Relaxed structures from a DFT study of interstitial O near the interface of amorphous HfO2 on amorphous In3GaZn2O8

They can include metastable forms and reference structures, such as a clean host or a free molecule. Learned potentials proposed many of the starting structures, and made any amorphous part.

A periodic cell (Ga10Hf40In30O161Zn20, charge +1, net moment 1 μB), relaxed in HSE06:
261
Lattice="11 0 0 0 11 0 0 0 26.6804" pbc="T T T"
O 4.352 5.773 0.332
In 1.724 9.242 0.269
O 5.055 0.02 0.522
Ga 0.838 4.082 0.748
O 3.484 8.285 0.721
In 9.64 1.83 0.95
O 10.515 5.399 0.914
Zn 5.076 1.882 1.091
O 0.409 7.791 1.119
O 7.035 5.312 1.43
Zn 6.91 7.397 1.418
O 7.428 9.669 1.47
O 8.863 7.361 1.564
In 9.617 9.403 1.785
In 1.907 0.947 1.929
O 0.611 2.596 1.909
O 0.707 10.219 1.899
O 1.949 5.075 1.956
In 4.862 9.523 1.961
In 3.668 6.531 2.108
Zn 7.219 0.415 2.291
In 8.906 5.282 2.344
O 3.57 2.156 2.42
Zn 5.936 4.137 2.441
Ga 0.741 6.465 2.398
O 9.239 0.415 2.471
O 6.447 2.289 2.499
O 9.183 3.22 2.759
O 5.389 7.633 2.757
O 3.122 10.415 2.917
Zn 3.03 3.822 3.25
O 2.123 7.362 3.272
O 4.61 5.045 3.447
O 5.775 10.714 3.554
O 10.504 5.978 3.654
In 1.539 9.258 3.689
Zn 4.218 0.856 3.83
Zn 7.777 2.45 3.939
O 10.263 9.107 3.876
In 0.009 3.361 3.986
O 7.913 5.655 4.229
O 0.657 1.29 4.299
In 9.946 0.121 4.504
O 1.853 3.997 4.736
In 5.776 6.602 4.65
In 9.243 7.405 4.662
O 8.016 0.69 4.923
O 7.287 8.117 4.885
In 6.637 9.955 5.327
O 3.453 1.32 5.489
O 7.085 3.123 5.646
O 9.815 3.684 5.634
O 3.834 6.934 5.656
O 1.857 9.334 5.741
Ga 8.116 4.676 5.831
In 1.52 1.109 6.234
In 2.595 5.292 6.164
O 6.341 5.534 6.331
O 4.75 9.723 6.335
O 10.644 0.018 6.521
O 9.931 7.926 6.543
Ga 3.357 8.486 6.507
Zn 5.526 3.625 6.824
Ga 4.253 0.422 6.884
In 7.654 1.459 6.898
Zn 0.339 9.174 6.983
O 7.455 10.398 7.209
O 5.589 1.585 7.33
O 3.851 4.296 7.421
O 8.831 5.318 7.442
O 1.038 5.506 7.468
In 10.587 3.972 7.647
O 2.755 0.304 7.928
O 0.844 2.238 7.896
Ga 9.193 7.043 7.928
O 9.076 2.315 8.067
Zn 6.428 6.068 8.142
O 2.825 8.121 8.24
In 10.293 0.577 8.544
O 7.582 7.566 8.733
O 6.359 4.108 8.784
O 0.513 9.786 8.881
Zn 1.499 6.714 8.96
In 7.068 9.663 9.079
Zn 5.476 1.317 9.304
Zn 2.147 1.929 9.302
O 10.448 7.024 9.282
In 4.317 4.534 9.444
In 2.661 9.792 9.529
O 5.056 10.407 9.588
O 4.028 2.497 9.708
O 9.063 10.061 9.739
O 7.301 1.305 9.782
In 8.038 3.375 9.751
O 10.055 4.236 9.779
O 5.288 6.466 9.784
O 2.669 5.645 10.244
Ga 10.54 8.794 10.251
O 10.453 1.218 10.491
O 1.366 8.031 10.722
O 2.413 0.476 10.79
Ga 9.82 5.898 10.765
In 7.027 7.06 10.947
In 3.786 7.164 11.106
O 1.705 2.969 11.158
O 8.018 5.264 11.157
O 6.717 9.096 11.167
In 8.553 0.592 11.255
O 9.182 7.654 11.304
O 3.609 9.125 11.515
Ga 5.196 10.109 11.545
In 10.661 3.036 11.57
Zn 0.759 0.362 11.735
In 3.746 2.007 11.693
O 8.58 2.712 11.793
O 4.088 4.106 12.047
In 2.045 4.766 12.137
O 10.83 9.679 12.057
O 5.442 0.875 12.248
O 10.89 5.235 12.155
O 5.434 6.725 12.517
In 1.364 8.336 12.792
Zn 8.048 4.208 12.905
O 10.925 1.457 13.129
In 9.155 8.777 13.059
O 8.22 10.775 13.114
O 2.595 6.564 13.206
Ga 5.016 5.08 13.256
O 2.878 1.77 13.632
O 5.328 9.79 13.593
O 6.392 4.043 13.816
O 10.721 7.509 13.845
O 2.486 0.543 13.871
O 1.112 3.923 13.976
Zn 5.929 7.969 13.963
O 7.778 7.753 14.114
Hf 6.333 0.429 14.244
O 9.148 4.668 14.428
Hf 10.941 5.594 14.371
Zn 9.642 0.609 14.57
O 2.181 8.698 14.719
Hf 0.975 2.031 14.801
Zn 3.811 9.801 14.831
O 4.338 5.295 14.992
O 5.202 1.922 15.136
Hf 3.079 6.906 15.368
O 7.96 0.442 15.487
O 0.298 10.921 15.454
O 10.239 2.42 15.623
Zn 8.306 6.741 15.595
O 4.817 8.04 15.617
Hf 5.8 3.89 15.798
O 1.456 5.855 15.846
O 5.625 10.659 16.071
O 2.361 2.321 16.267
O 10.003 5.978 16.275
O 7.451 2.835 16.448
O 6.971 5.439 16.384
O 3.001 10.712 16.352
Hf 9.195 3.937 16.456
Hf 1.248 9.732 16.696
Hf 4.267 1.211 16.858
O 7.623 7.929 17.086
Hf 5.809 8.926 17.234
O 4.573 3.397 17.326
O 2.444 7.786 17.289
Hf 7.803 0.988 17.397
O 10.753 8.289 17.416
O 0.114 4.087 17.581
Hf 0.633 6.417 17.679
O 9.444 10.701 17.738
Hf 2.002 3.315 17.941
O 8.625 4.68 18.247
O 5.906 1.263 18.276
O 9.246 2.103 18.292
Hf 7.068 6.025 18.36
O 5.265 7.364 18.386
Hf 9.012 8.82 18.384
O 4.48 9.873 18.53
O 7.175 10.035 18.494
O 1.24 10.671 18.5
O 3.343 1.873 18.693
O 2.154 5.183 18.728
O 0.887 2.144 19.16
Hf 10.471 0.57 19.282
O 5.949 4.793 19.29
Hf 5.217 2.985 19.45
Hf 3.578 8.133 19.385
Hf 10.058 3.691 19.46
O 10.674 5.875 19.516
O 8.318 7.195 19.52
O 1.484 7.72 19.759
O 9.992 9.483 20.038
Hf 5.866 10.678 20.048
Hf 2.479 0.671 20.112
O 6.818 2.434 20.485
O 4.506 1.03 20.724
O 9.824 1.958 20.74
O 8.706 4.505 20.74
Hf 1.521 5.786 20.663
O 3.618 6.559 20.656
O 2.706 9.707 20.74
O 5.061 9.018 20.907
O 0.628 0.185 21.033
O 0.483 4.005 21.053
O 4.299 3.684 21.151
Hf 9.292 6.346 21.162
Hf 0.696 9.072 21.215
O 7.325 10.625 21.359
O 2.298 1.927 21.726
O 0.104 6.982 21.892
Hf 7.479 3.476 21.99
Hf 0.318 2.154 22.106
O 8.04 7.617 22.108
Hf 4.395 5.493 22.236
O 6.413 5.205 22.383
O 2.262 5.643 22.55
Hf 3.9 9.132 22.606
Hf 4.151 2.147 22.664
Hf 8.213 9.531 22.669
O 1.962 8.562 22.829
O 10.226 9.398 22.815
O 4.204 0.031 23.117
O 8.86 5.373 23.082
O 6.192 2.353 23.248
O 8.887 2.629 23.283
O 4.798 7.368 23.27
O 4.04 4.049 23.637
O 0.597 0.687 23.731
O 0.426 3.259 23.828
Hf 7.266 6.59 23.807
Hf 1.355 6.87 23.843
O 8.62 10.924 24.246
O 7.283 8.653 24.265
O 3.213 1.824 24.561
Hf 9.715 4.222 24.558
Hf 7.535 1.709 24.68
Hf 10.513 10.256 24.701
O 3.754 9.2 24.847
O 6.139 0.199 24.935
O 10.937 5.916 24.913
O 5.759 5.804 25
O 2.816 6.31 25.057
O 0.596 8.513 25.246
Hf 4.132 0.117 25.264
Hf 1.175 1.907 25.27
O 8.041 3.511 25.493
O 8.42 6.253 25.484
Hf 3.859 4.341 25.607
Hf 4.499 7.395 25.599
Hf 7.297 9.902 26.077
O 10.854 0.579 26.202
O 10.598 3.13 26.21
O 9.302 9.16 26.215
O 2.171 3.515 26.279
Zn 6.765 4.694 26.31
O 5.278 3.186 26.388
Hf 10.032 7.118 26.365
O 2.385 0.295 26.504
O 7.955 0.967 26.628
O 6.054 8.305 26.553

A periodic cell (Ga10Hf40In30O161Zn20, charge +1, net moment 1 μB), relaxed in HSE06:
261
Lattice="11 0 0 0 11 0 0 0 26.6804" pbc="T T T"
O 4.355 5.758 0.328
In 1.727 9.238 0.274
O 5.054 0.008 0.529
Ga 0.845 4.071 0.745
O 3.486 8.275 0.727
In 9.648 1.819 0.949
O 10.524 5.393 0.916
Zn 5.076 1.877 1.075
O 0.411 7.786 1.123
O 7.03 5.306 1.436
Zn 6.92 7.4 1.422
O 7.445 9.648 1.469
O 8.873 7.352 1.581
In 9.639 9.394 1.794
In 1.907 0.935 1.948
O 0.611 2.589 1.91
O 0.729 10.2 1.926
O 1.951 5.056 1.968
In 4.86 9.512 1.967
In 3.675 6.514 2.101
Zn 7.228 0.403 2.26
In 8.906 5.275 2.336
O 3.57 2.152 2.406
Zn 5.94 4.125 2.45
Ga 0.747 6.456 2.395
O 9.251 0.405 2.479
O 6.434 2.272 2.507
O 9.178 3.212 2.759
O 5.391 7.622 2.765
O 3.134 10.405 2.95
Zn 3.028 3.807 3.26
O 2.136 7.338 3.278
O 4.608 5.033 3.456
O 5.801 10.7 3.553
O 10.52 5.951 3.658
In 1.577 9.231 3.738
Zn 4.261 0.867 3.804
Zn 7.783 2.411 3.933
O 10.295 9.1 3.896
In 0 3.388 3.975
O 7.923 5.656 4.22
O 0.665 1.313 4.299
In 9.975 0.119 4.517
In 5.782 6.594 4.649
In 9.258 7.395 4.663
O 1.859 3.951 4.767
O 8.044 0.673 4.942
O 7.296 8.101 4.904
In 6.657 9.946 5.332
O 3.488 1.353 5.453
O 7.099 3.098 5.634
O 9.821 3.695 5.643
O 3.868 6.907 5.731
Ga 8.117 4.663 5.811
O 1.891 9.204 5.805
In 1.545 1.262 6.224
In 2.606 5.269 6.175
O 6.334 5.488 6.306
O 4.762 9.723 6.353
O 10.712 0.056 6.537
O 9.927 7.967 6.537
Ga 3.411 8.452 6.597
Ga 4.267 0.44 6.846
Zn 5.523 3.598 6.789
In 7.661 1.456 6.917
Zn 0.344 9.201 6.986
O 7.464 10.396 7.216
O 5.596 1.581 7.351
O 3.838 4.223 7.415
O 8.81 5.362 7.417
O 1.028 5.54 7.444
In 10.559 4.009 7.659
O 2.749 0.376 7.859
O 0.856 2.316 7.911
Ga 9.169 7.095 7.915
O 9.087 2.314 8.079
Zn 6.519 6.029 8.108
O 2.976 8.121 8.413
In 10.327 0.585 8.559
O 7.571 7.597 8.724
O 6.393 4.065 8.76
O 0.569 9.767 8.907
Zn 1.41 6.676 8.978
In 7.075 9.701 9.095
Zn 5.456 1.333 9.34
O 10.416 7.037 9.27
Zn 2.112 2.077 9.361
In 4.369 4.496 9.422
In 2.7 9.979 9.466
O 4.992 10.428 9.589
O 5.344 6.419 9.693
O 9.102 10.064 9.732
O 7.3 1.25 9.772
O 4.029 2.506 9.793
In 8.049 3.355 9.768
O 10.043 4.259 9.783
O 2.707 5.619 10.165
Ga 10.564 8.78 10.271
O 10.456 1.256 10.496
In 3.742 7.356 10.586
O 2.362 0.572 10.758
Ga 9.796 5.917 10.776
O 1.314 7.856 10.786
In 6.992 7.073 10.974
O 6.654 9.112 11.126
O 1.683 3.041 11.173
O 7.995 5.28 11.155
In 8.573 0.595 11.255
O 9.157 7.671 11.299
O 3.534 9.139 11.479
In 10.655 3.066 11.629
Ga 5.136 10.126 11.57
Zn 0.74 0.364 11.748
In 3.679 2.048 11.803
O 8.566 2.721 11.798
O 10.858 9.663 12.044
O 4.031 4.112 12.118
In 2.044 4.872 12.078
O 5.406 0.898 12.249
O 10.876 5.255 12.157
O 5.303 6.78 12.425
In 1.38 8.327 12.828
Zn 8.084 4.257 12.917
O 10.901 1.46 13.143
In 9.144 8.772 13.062
O 8.216 10.756 13.093
Ga 5.013 5.146 13.22
O 2.729 0.052 13.436
O 2.248 6.449 13.472
O 2.695 1.344 13.627
O 5.323 9.784 13.572
O 6.402 4.115 13.776
O 10.678 7.57 13.904
Zn 5.871 7.944 13.915
O 1.104 3.889 13.965
O 7.726 7.701 14.037
Hf 6.32 0.425 14.226
O 9.223 4.713 14.41
Hf 0.047 5.655 14.389
Zn 9.634 0.6 14.564
Hf 0.91 2.095 14.835
O 2.163 8.666 14.8
Zn 3.81 9.78 14.862
O 4.373 5.339 14.982
O 5.199 1.947 15.083
Hf 3.059 6.873 15.436
O 0.35 10.97 15.406
O 7.953 0.419 15.466
Zn 8.336 6.762 15.541
O 10.166 2.409 15.649
O 4.806 8.053 15.607
Hf 5.819 3.905 15.754
O 1.489 5.768 15.979
O 5.604 10.675 16.049
O 2.356 2.371 16.238
O 10.03 6.015 16.281
O 2.991 10.757 16.343
O 7.456 2.834 16.418
Hf 9.178 3.991 16.436
O 7.041 5.421 16.356
Hf 1.253 9.756 16.664
Hf 4.264 1.254 16.82
O 7.628 7.935 17.053
Hf 5.809 8.93 17.216
O 4.605 3.409 17.291
O 2.469 7.781 17.347
Hf 7.803 0.995 17.377
O 10.769 8.311 17.411
O 0.076 4.064 17.592
Hf 0.622 6.438 17.73
O 9.459 10.701 17.702
Hf 1.97 3.328 17.937
O 5.9 1.269 18.251
O 9.211 2.075 18.341
O 8.617 4.672 18.251
Hf 7.073 6.031 18.337
O 5.273 7.359 18.361
Hf 9.011 8.828 18.359
O 4.484 9.856 18.525
O 7.18 10.043 18.472
O 1.24 10.677 18.486
O 3.336 1.897 18.67
O 2.141 5.165 18.764
O 0.874 2.136 19.158
Hf 10.46 0.557 19.282
O 5.952 4.801 19.274
Hf 5.217 2.992 19.425
Hf 3.561 8.119 19.354
Hf 10.039 3.671 19.467
O 10.659 5.858 19.532
O 8.321 7.196 19.5
O 1.454 7.698 19.755
O 9.986 9.486 20.022
Hf 5.866 10.674 20.035
Hf 2.478 0.663 20.08
O 6.804 2.43 20.478
O 4.499 1.02 20.703
Hf 1.508 5.771 20.682
O 3.608 6.565 20.656
O 2.703 9.688 20.714
O 9.823 1.941 20.759
O 8.696 4.498 20.751
O 5.073 9.022 20.909
O 0.636 0.172 21.025
O 4.303 3.681 21.14
O 0.474 3.992 21.062
Hf 9.279 6.343 21.16
Hf 0.692 9.065 21.207
O 7.329 10.627 21.349
O 2.302 1.916 21.708
O 0.092 6.973 21.901
Hf 7.464 3.462 21.987
Hf 0.328 2.14 22.101
O 8.027 7.617 22.102
Hf 4.395 5.486 22.224
O 6.412 5.198 22.382
Hf 4.147 2.136 22.649
O 2.263 5.637 22.559
Hf 3.902 9.123 22.586
Hf 8.204 9.533 22.665
O 1.958 8.557 22.818
O 10.217 9.398 22.809
O 4.206 0.02 23.11
O 8.859 5.379 23.092
O 6.185 2.34 23.251
O 8.868 2.628 23.293
O 4.796 7.361 23.268
O 4.038 4.04 23.625
O 0.601 0.673 23.734
O 0.421 3.242 23.828
Hf 7.264 6.587 23.805
Hf 1.354 6.87 23.846
O 7.281 8.648 24.266
O 8.614 10.92 24.254
O 3.21 1.812 24.552
Hf 9.714 4.209 24.554
Hf 7.525 1.709 24.691
Hf 10.51 10.247 24.698
O 3.751 9.192 24.845
O 6.136 0.19 24.944
O 10.935 5.909 24.914
O 5.758 5.796 24.996
O 2.814 6.306 25.062
O 0.598 8.507 25.247
Hf 4.131 0.106 25.259
Hf 1.177 1.895 25.27
O 8.048 3.505 25.51
O 8.413 6.258 25.496
Hf 3.863 4.332 25.595
Hf 4.498 7.389 25.594
Hf 7.301 9.888 26.075
O 10.855 0.565 26.206
O 10.603 3.121 26.211
O 9.307 9.149 26.218
O 2.176 3.508 26.274
Zn 6.767 4.697 26.31
O 5.287 3.171 26.368
Hf 10.034 7.11 26.362
O 2.389 0.288 26.511
O 7.949 0.958 26.645
O 6.052 8.296 26.557

A periodic cell (Ga10Hf40In30O161Zn20, charge -2), relaxed in HSE06:
261
Lattice="11 0 0 0 11 0 0 0 26.6804" pbc="T T T"
O 4.344 5.762 0.325
In 1.729 9.237 0.268
O 5.032 0.028 0.546
O 3.485 8.278 0.726
Ga 0.854 4.066 0.756
O 10.524 5.383 0.923
In 9.659 1.82 0.969
Zn 5.051 1.882 1.14
O 0.423 7.775 1.118
O 7.041 5.327 1.44
Zn 6.922 7.417 1.428
O 7.445 9.649 1.464
O 8.879 7.355 1.577
In 9.629 9.394 1.804
O 0.621 2.583 1.917
O 0.719 10.194 1.91
In 1.906 0.927 1.991
O 1.952 5.052 1.973
In 4.838 9.528 1.973
In 3.669 6.518 2.099
Zn 7.235 0.424 2.257
Zn 5.95 4.143 2.449
In 8.909 5.28 2.361
Ga 0.743 6.451 2.398
O 9.256 0.403 2.483
O 3.571 2.126 2.486
O 6.483 2.31 2.478
O 5.378 7.632 2.746
O 9.191 3.217 2.767
O 3.111 10.393 2.973
Zn 3.041 3.807 3.284
O 2.129 7.345 3.262
O 4.608 5.041 3.438
O 5.78 10.736 3.503
O 10.508 5.987 3.66
In 1.527 9.226 3.727
O 10.261 9.109 3.897
Zn 4.202 0.806 3.954
Zn 7.765 2.455 3.971
In 0.001 3.357 4.005
O 7.91 5.652 4.237
O 0.669 1.283 4.296
In 9.934 0.128 4.552
In 5.76 6.619 4.653
In 9.226 7.402 4.679
O 1.851 3.974 4.761
O 7.274 8.136 4.802
O 8.012 0.726 4.924
In 6.608 9.971 5.281
O 3.545 1.268 5.622
O 9.807 3.737 5.633
O 7.071 3.126 5.669
O 3.822 6.917 5.654
O 1.807 9.202 5.768
Ga 8.073 4.682 5.861
In 1.575 1.175 6.235
In 2.575 5.301 6.185
O 4.704 9.693 6.22
O 6.318 5.551 6.32
O 10.671 0.044 6.536
Ga 3.351 8.459 6.539
O 9.872 7.922 6.561
Zn 5.46 3.559 6.846
In 7.586 1.444 6.989
Zn 0.291 9.171 6.998
O 7.505 10.359 7.098
Ga 4.322 0.294 7.172
O 5.566 1.637 7.399
O 3.82 4.322 7.441
O 0.991 5.578 7.433
O 8.786 5.327 7.478
In 10.58 4.015 7.644
O 2.606 0.32 7.876
O 0.826 2.31 7.874
Ga 9.104 7.079 7.966
O 9.064 2.355 8.073
Zn 6.343 6.099 8.127
O 2.831 8.095 8.294
In 10.301 0.581 8.564
O 6.305 4.102 8.746
O 7.491 7.62 8.703
O 0.486 9.742 8.884
Zn 1.4 6.732 8.973
In 6.98 9.785 8.994
O 4.87 10.448 8.96
Zn 2.083 1.992 9.319
O 10.368 7.06 9.311
In 4.285 4.506 9.485
In 2.612 9.894 9.457
O 7.277 1.018 9.552
Zn 5.397 1.331 9.579
In 8.055 3.548 9.629
O 5.24 6.439 9.743
O 9.055 10.019 9.714
O 3.918 2.533 9.815
O 10.105 4.301 9.764
O 2.627 5.658 10.218
Ga 10.489 8.82 10.295
O 10.425 1.201 10.51
O 2.237 0.527 10.699
Ga 9.76 5.95 10.813
O 1.293 7.963 10.784
In 6.959 7.134 10.947
In 3.699 7.307 10.864
O 7.969 5.345 10.981
O 6.466 9.157 10.971
In 8.484 0.592 11.176
O 1.63 3.047 11.187
O 9.114 7.716 11.373
O 3.535 9.249 11.376
O 8.482 2.733 11.527
In 10.592 3.065 11.533
O 5.284 0.956 11.712
Ga 5.103 10.155 11.686
Zn 0.736 0.414 11.887
In 3.468 1.994 11.877
In 2.01 4.858 12.124
O 10.818 9.699 12.129
O 4.04 4.128 12.182
O 10.833 5.256 12.19
O 5.22 6.979 12.418
In 1.305 8.314 12.847
Zn 7.896 3.82 12.974
O 8.026 10.692 12.956
O 10.774 1.59 13.158
In 9.125 8.829 13.151
Ga 4.844 5.354 13.269
O 2.543 6.597 13.276
O 2.527 1.056 13.518
O 5.157 10.084 13.604
O 6.509 4.877 13.806
O 10.662 7.511 13.923
Zn 5.755 8.239 13.882
O 7.033 2.391 13.988
O 1.209 3.982 13.975
O 7.597 7.844 14.031
Hf 6.583 0.54 14.321
O 9.114 4.657 14.4
Hf 10.937 5.595 14.437
Zn 3.353 10.51 14.396
Zn 9.8 0.808 14.722
Hf 1.178 2.099 14.71
O 2.237 8.815 14.694
Zn 7.766 6.176 14.843
O 4.283 5.31 15.044
O 4.936 1.785 15.098
O 0.524 0.025 15.431
Hf 3.146 6.985 15.384
O 8.227 0.172 15.487
Hf 5.957 3.588 15.498
O 10.396 2.514 15.649
O 4.898 8.055 15.614
O 1.491 5.927 15.862
O 2.401 2.416 16.291
O 10.057 5.836 16.324
O 5.971 10.823 16.29
O 7.11 5.167 16.364
O 3.126 10.725 16.351
O 7.508 2.614 16.493
Hf 9.185 3.892 16.496
Hf 1.374 9.742 16.67
Hf 4.405 1.18 16.937
O 7.6 7.846 17.08
Hf 5.852 8.899 17.189
O 4.925 3.259 17.257
O 2.552 7.843 17.321
Hf 7.832 0.789 17.388
O 10.833 8.238 17.379
O 0.086 4.012 17.698
Hf 0.608 6.353 17.652
O 9.542 10.585 17.721
Hf 1.953 3.263 17.985
Hf 7.093 5.978 18.245
O 8.604 4.549 18.327
Hf 9.041 8.703 18.303
O 9.269 1.95 18.365
O 5.282 7.355 18.371
O 6.007 1.195 18.458
O 1.323 10.611 18.516
O 4.521 9.872 18.55
O 7.264 9.941 18.562
O 3.411 1.946 18.735
O 2.172 5.147 18.715
O 0.921 2.025 19.203
Hf 10.501 0.461 19.299
O 5.954 4.857 19.315
Hf 3.597 8.11 19.32
Hf 5.319 3.012 19.411
Hf 10.03 3.577 19.501
O 10.683 5.839 19.543
O 8.346 7.104 19.476
O 1.497 7.682 19.77
O 10.021 9.386 20.026
Hf 2.537 0.635 20.091
Hf 5.921 10.648 20.052
O 6.857 2.511 20.564
Hf 1.532 5.749 20.637
O 3.624 6.541 20.637
O 2.754 9.659 20.743
O 4.543 0.979 20.763
O 9.863 1.86 20.796
O 8.783 4.453 20.834
O 5.123 8.991 20.947
O 0.688 0.115 21.049
O 0.538 3.932 21.035
O 4.329 3.66 21.143
Hf 9.303 6.324 21.125
Hf 0.73 9.022 21.198
O 7.373 10.657 21.393
O 2.344 1.875 21.73
O 0.107 6.939 21.912
Hf 0.377 2.104 22.098
Hf 7.489 3.507 22.073
O 8.06 7.599 22.105
Hf 4.399 5.464 22.187
O 6.412 5.226 22.397
O 2.275 5.612 22.536
Hf 4.189 2.118 22.642
Hf 3.928 9.114 22.582
Hf 8.241 9.514 22.658
O 1.984 8.525 22.832
O 10.248 9.382 22.824
O 4.234 0.005 23.142
O 8.835 5.344 23.134
O 6.206 2.35 23.314
O 8.894 2.604 23.343
O 4.801 7.349 23.295
O 4.054 4.034 23.623
O 0.64 0.652 23.75
O 0.44 3.221 23.831
Hf 7.267 6.59 23.813
Hf 1.361 6.84 23.819
O 7.298 8.648 24.259
O 8.632 10.901 24.268
O 3.234 1.813 24.569
Hf 9.736 4.184 24.568
Hf 7.552 1.693 24.718
Hf 10.531 10.234 24.7
O 10.94 5.894 24.915
O 3.746 9.19 24.87
O 6.154 0.178 24.97
O 5.771 5.782 25.014
O 2.818 6.285 25.051
O 0.606 8.492 25.248
Hf 4.142 0.103 25.275
Hf 1.198 1.881 25.285
O 8.066 3.497 25.545
O 8.41 6.284 25.513
Hf 3.876 4.322 25.588
Hf 4.495 7.38 25.588
Hf 7.323 9.869 26.071
O 10.859 0.562 26.207
O 10.622 3.11 26.223
O 9.325 9.143 26.223
O 2.186 3.508 26.281
Zn 6.776 4.69 26.326
O 5.279 3.177 26.418
Hf 10.044 7.104 26.365
O 2.388 0.294 26.522
O 6.059 8.293 26.54
O 7.97 0.945 26.661
